Relaxed point defects in Cu2BAlTe4 (I-4)

Each is one defect in a periodic cell, named by the atoms that it adds and removes. Nearby atoms may have rearranged, and its site needn't be the most stable one. Unless it was free, the lattice is the bulk crystal's, which may come from another functional.

One interstitial H atom (Al6B6Cu12HTe24, charge +1), relaxed in r2SCAN:
49
Lattice="2.9247 -8.7741 -5.7255 2.9247 8.7741 -5.7255 8.7741 -2.9247 5.7255" pbc="T T T"
Cu 5.944 -2.915 -8.534
Te 4.561 -1.395 -7.051
Te 7.231 -4.477 -7.015
Te 10.413 -1.349 -7.03
Te 7.168 1.387 -7.048
Te 4.535 4.451 -7.041
B 5.854 0.006 -5.751
Cu 2.988 -8.715 -5.718
B 5.881 -5.837 -5.726
Cu 8.851 -2.926 -5.707
Cu 8.764 2.932 -5.716
B 5.825 5.826 -5.708
Te 7.192 -1.369 -4.457
Te 4.395 1.258 -4.492
Te 7.26 -7.143 -4.414
Te 4.478 -4.545 -4.427
Te 13.105 -1.278 -4.4
Te 10.336 1.317 -4.42
Te 7.223 4.543 -4.389
Te 4.489 7.172 -4.399
Te 10.385 -4.474 -4.305
Cu 8.846 -0.123 -2.993
Al 5.754 2.903 -2.981
Al 5.875 -8.759 -2.859
Cu 2.949 -5.832 -2.863
Cu 8.783 -5.833 -2.855
Cu 2.883 -0.021 -2.887
Al 5.819 -2.952 -2.845
Al 11.748 -2.847 -2.801
Al 11.68 2.92 -2.819
Cu 8.767 5.854 -2.833
Te 7.136 1.13 -1.725
Te 10.09 -7.38 -1.323
Te 7.453 -4.299 -1.317
Te 4.157 -1.596 -1.334
Te 10.064 -1.545 -1.283
Te 1.656 1.573 -1.332
Te 10.135 4.362 -1.266
H 8.221 2.39 -0.432
B 8.804 -8.75 0.011
Cu 11.693 -5.834 -0.006
B 8.736 -2.928 0.025
Cu 5.745 -0.073 -0.032
Cu 11.657 0.034 -0.015
B 8.977 3.116 0.238
Te 10.111 -4.25 1.322
Te 7.38 -1.596 1.329
Te 10.232 1.642 1.411
Al 8.782 0.015 2.878

One interstitial H atom (Al6B6Cu12HTe24, charge -1), relaxed in r2SCAN:
49
Lattice="2.9247 -8.7741 -5.7255 2.9247 8.7741 -5.7255 8.7741 -2.9247 5.7255" pbc="T T T"
Al 8.739 -0.031 -8.623
Cu 5.818 2.878 -8.639
Cu 5.941 -3.006 -8.52
Te 4.513 -1.421 -7.095
Te 10.359 -1.385 -7.071
Te 7.121 1.338 -7.078
Te 4.509 4.428 -7.09
Te 7.23 -4.537 -7.035
B 5.866 -5.856 -5.751
Cu 8.778 -2.928 -5.755
B 5.794 -0.045 -5.766
B 11.67 -0.016 -5.728
Cu 8.735 2.89 -5.738
B 5.814 5.793 -5.741
Te 7.163 -1.374 -4.472
Te 4.399 1.256 -4.488
Te 7.201 -7.209 -4.439
Te 4.454 -4.581 -4.443
Te 10.291 -4.539 -4.386
H 13.066 -4.439 -4.372
Te 13.033 -1.353 -4.438
Te 10.272 1.259 -4.407
Te 7.16 4.478 -4.404
Te 4.444 7.118 -4.441
Cu 8.73 -5.899 -2.878
Al 5.805 -2.957 -2.888
Cu 2.892 -0.051 -2.91
Cu 8.645 -0.05 -2.913
Al 5.829 2.747 -2.873
Al 11.653 2.893 -2.869
Cu 8.71 5.846 -2.915
Al 11.607 -2.925 -2.844
Te 7.411 1.503 -1.369
Te 1.644 1.574 -1.389
Te 10.128 4.378 -1.373
Te 10.05 -7.419 -1.332
Te 7.424 -4.329 -1.346
Te 4.173 -1.605 -1.35
Te 10.003 -1.528 -1.331
Cu 5.805 -0.037 -0.127
Cu 11.664 -0.016 -0.06
Cu 0.078 0.053 -0.108
Cu 11.68 -5.868 -0.031
B 8.729 -2.937 -0.016
B 9.453 3.625 0.683
Te 10.098 -4.272 1.286
Te 7.346 -1.623 1.282
Te 10.217 1.591 1.372
Al 8.738 0.004 2.828

One interstitial H atom (Al6B6Cu12HTe24, atomic moments summing to 0.7 μB), relaxed in r2SCAN:
49
Lattice="2.9247 -8.7741 -5.7255 2.9247 8.7741 -5.7255 8.7741 -2.9247 5.7255" pbc="T T T"
Cu 5.958 -2.921 -8.502
Te 4.549 -1.384 -7.062
Te 7.162 1.373 -7.052
Te 7.257 -4.492 -7.016
Te 10.424 -1.356 -7.042
Te 4.519 4.452 -7.047
B 5.837 -0.009 -5.755
Cu 3.008 -8.704 -5.705
B 5.897 -5.832 -5.726
Cu 2.929 -2.911 -5.727
Cu 8.878 -2.943 -5.737
Cu 8.755 2.929 -5.717
B 5.816 5.814 -5.708
Te 7.19 -1.404 -4.505
Te 4.367 1.268 -4.526
Te 7.261 -7.141 -4.395
Te 4.489 -4.547 -4.422
Te 13.096 -1.276 -4.392
Te 10.325 1.313 -4.409
Te 7.193 4.516 -4.377
Te 4.492 7.166 -4.383
Te 10.398 -4.456 -4.299
Cu 8.802 -0.143 -3.033
Al 5.732 2.847 -2.97
Al 5.882 -8.762 -2.855
Cu 2.949 -5.83 -2.861
Cu 8.796 -5.818 -2.854
Al 5.827 -2.932 -2.853
Cu 2.896 -0.018 -2.886
Al 11.722 -2.835 -2.787
Al 11.67 2.934 -2.821
Cu 8.772 5.831 -2.847
Te 7.098 1.103 -1.714
Te 10.094 -7.381 -1.321
Te 7.446 -4.299 -1.316
Te 4.155 -1.601 -1.323
Te 10.029 -1.521 -1.302
Te 1.661 1.58 -1.33
Te 10.163 4.392 -1.258
H 8.285 2.462 -0.429
B 8.802 -8.749 0.011
B 8.741 -2.921 0.016
Cu 5.728 -0.097 0.011
Cu 11.632 0.044 -0.038
B 9.006 3.14 0.25
Te 10.113 -4.246 1.318
Te 7.388 -1.604 1.339
Te 10.255 1.657 1.429
Al 8.794 0.028 2.867
